Relaxed structures: Fm-3m Rb2S(110) on R-3m RbLaS2(10-14)

3 cells of Rb2S(110) on 3 of RbLaS2(10-14), with [1-1-2] along [20-2-1]; the film is strained by −3.6% and −3.9% in the plane and +3.8% along its normal. The learned potential PET-MAD placed the film on the substrate, for up to three pairs of terminations. DFT then relaxed up to 6 Å on each side of the interface, with the rest of the substrate held and the rest of the film rigid, and the same atoms of each slab alone.

The interface (18 La, 60 Rb and 57 S atoms), relaxed in r2SCAN+rVV10:
135
Lattice="0 9.0807 0 -12.8858 0 0 0 0 50.4" pbc="T T F"
S -12.884 1.538 7.285
S -8.589 1.538 7.285
S -4.293 1.538 7.285
Rb -10.734 7.984 7.301
Rb -6.439 7.984 7.301
Rb -2.144 7.984 7.301
La -10.739 3.347 7.583
La -6.444 3.347 7.583
La -2.149 3.347 7.583
S -8.59 5.352 7.631
S -4.294 5.352 7.631
S 0.001 5.352 7.631
S -10.739 3.536 10.373
S -6.444 3.536 10.373
S -2.148 3.536 10.373
Rb -8.59 0.945 10.533
Rb -4.295 0.945 10.533
Rb 0.001 0.945 10.533
La -8.592 5.535 10.501
La -4.297 5.535 10.501
La -0.002 5.535 10.501
S -10.741 7.466 10.705
S -6.446 7.466 10.705
S -2.151 7.466 10.705
S -8.591 5.57 13.424
S -4.295 5.57 13.424
S 0 5.57 13.424
Rb -10.738 2.986 13.628
Rb -6.443 2.986 13.628
Rb -2.148 2.986 13.628
La -10.738 7.526 13.628
La -6.443 7.526 13.628
La -2.148 7.526 13.628
S -8.591 0.402 13.833
S -4.295 0.402 13.833
S 0 0.402 13.833
S -10.738 7.601 16.54
S -6.443 7.601 16.54
S -2.148 7.601 16.54
La -8.591 0.477 16.744
La -4.295 0.477 16.744
La 0 0.477 16.744
Rb -8.591 5.017 16.744
Rb -4.295 5.017 16.744
Rb 0 5.017 16.744
S -10.738 2.433 16.949
S -6.443 2.433 16.949
S -2.148 2.433 16.949
S -4.286 0.551 19.629
S -8.565 0.532 19.664
S -0.033 0.535 19.664
La -10.757 2.447 19.834
Rb -6.417 7.047 19.77
La -6.403 2.489 19.882
La -2.17 2.571 19.89
S -8.603 4.477 19.897
Rb -2.108 6.977 19.876
Rb -10.795 7.053 19.955
S -4.324 4.481 20.107
S -12.848 4.397 20.194
La -8.577 4.63 22.615
S -10.566 2.517 22.692
Rb -4.268 9.02 22.708
S -2.316 2.55 22.768
Rb -0.052 0.062 22.893
S -6.478 2.675 22.881
S -6.519 6.557 23.018
Rb -8.579 9.046 23.14
La -12.834 4.261 23.188
La -4.324 4.746 23.157
S -1.974 6.442 23.162
S -10.727 6.234 23.573
S -12.844 2.88 25.87
Rb -3.104 2.265 25.975
Rb -9.602 2.642 25.965
Rb -5.481 8.41 26.009
S -4.458 5.206 26.056
Rb -7.754 5.716 26.085
Rb -11.604 8.391 26.052
Rb -1.338 5.828 26.257
S -8.553 8.772 26.488
S -4.201 0.953 28.846
Rb -0.959 1.186 28.842
Rb -11.834 4.116 28.832
Rb -5.378 4.003 28.891
S -8.621 4.135 28.925
Rb -3.325 6.979 28.945
S -0.054 7.187 28.927
Rb -7.474 1.107 29.051
Rb -9.664 7.19 29.055
Rb -3.245 2.538 31.741
S -12.883 2.58 31.743
Rb -9.634 2.622 31.742
Rb -7.54 5.564 31.741
S -4.292 5.607 31.743
Rb -1.044 5.649 31.742
Rb -11.835 8.591 31.741
S -8.587 8.634 31.743
Rb -5.339 8.676 31.742
Rb -7.54 1.024 34.572
S -4.292 1.067 34.574
Rb -1.044 1.109 34.572
Rb -11.835 4.051 34.572
S -8.587 4.093 34.574
Rb -5.339 4.136 34.572
S -12.883 7.12 34.574
Rb -3.245 7.078 34.572
Rb -9.634 7.163 34.572
Rb -3.245 2.538 37.403
S -12.883 2.58 37.405
Rb -9.634 2.622 37.403
Rb -7.54 5.564 37.403
S -4.292 5.607 37.405
Rb -1.044 5.649 37.403
Rb -11.835 8.591 37.403
S -8.587 8.634 37.405
Rb -5.339 8.676 37.403
Rb -7.54 1.027 40.188
Rb -1.049 1.105 40.184
Rb -11.835 4.054 40.188
Rb -5.345 4.132 40.184
Rb -3.244 7.081 40.188
Rb -9.64 7.159 40.184
S -4.298 1.067 40.325
S -8.593 4.094 40.325
S -0.002 7.121 40.325
S -0.002 2.575 42.891
S -4.297 5.602 42.891
S -8.592 8.629 42.891
Rb -9.678 2.558 43.112
Rb -3.206 2.593 43.118
Rb -7.501 5.62 43.118
Rb -1.087 5.585 43.112
Rb -11.796 8.647 43.118
Rb -5.383 8.612 43.112

The strained slab of Fm-3m Rb2S(110) alone (42 Rb and 21 S atoms), relaxed in r2SCAN+rVV10:
63
Lattice="0 9.0807 0 -12.8858 0 0 0 0 30.24" pbc="T T F"
Rb -9.682 2.555 6.596
Rb -3.219 2.588 6.582
Rb -7.517 5.613 6.586
Rb -1.099 5.581 6.593
Rb -5.391 8.605 6.586
Rb -11.793 8.652 6.575
S -0.008 2.572 6.815
S -4.315 5.596 6.811
S -8.597 8.629 6.807
S -4.298 1.06 9.379
S -8.596 4.088 9.381
S -0.001 7.118 9.377
Rb -7.537 1.023 9.503
Rb -1.049 1.091 9.51
Rb -11.837 4.055 9.512
Rb -5.354 4.12 9.515
Rb -3.246 7.08 9.502
Rb -9.642 7.15 9.508
Rb -3.248 2.533 12.288
Rb -9.637 2.617 12.288
S 0.001 2.575 12.29
Rb -7.543 5.56 12.288
S -4.295 5.602 12.29
Rb -1.046 5.644 12.288
Rb -11.838 8.586 12.288
S -8.59 8.629 12.29
Rb -5.341 8.671 12.288
Rb -7.543 1.019 15.119
S -4.295 1.062 15.121
Rb -1.046 1.104 15.119
Rb -11.838 4.046 15.119
S -8.59 4.088 15.121
Rb -5.341 4.131 15.119
Rb -3.248 7.073 15.119
S 0.001 7.115 15.121
Rb -9.637 7.158 15.119
Rb -3.248 2.533 17.949
Rb -9.637 2.617 17.95
Rb -7.543 5.56 17.949
Rb -1.046 5.644 17.95
Rb -11.838 8.586 17.949
Rb -5.341 8.671 17.95
S 0.001 2.575 17.952
S -4.295 5.602 17.952
S -8.59 8.629 17.952
Rb -7.542 1.022 20.735
Rb -1.052 1.1 20.731
Rb -11.838 4.049 20.735
Rb -5.347 4.127 20.731
Rb -3.247 7.076 20.735
Rb -9.643 7.154 20.731
S -4.3 1.062 20.871
S -8.596 4.089 20.871
S -0.005 7.116 20.871
S -0.005 2.57 23.438
S -4.3 5.597 23.438
S -8.595 8.624 23.438
Rb -9.681 2.554 23.659
Rb -3.209 2.588 23.665
Rb -7.504 5.615 23.665
Rb -1.09 5.58 23.659
Rb -11.799 8.642 23.665
Rb -5.385 8.607 23.659
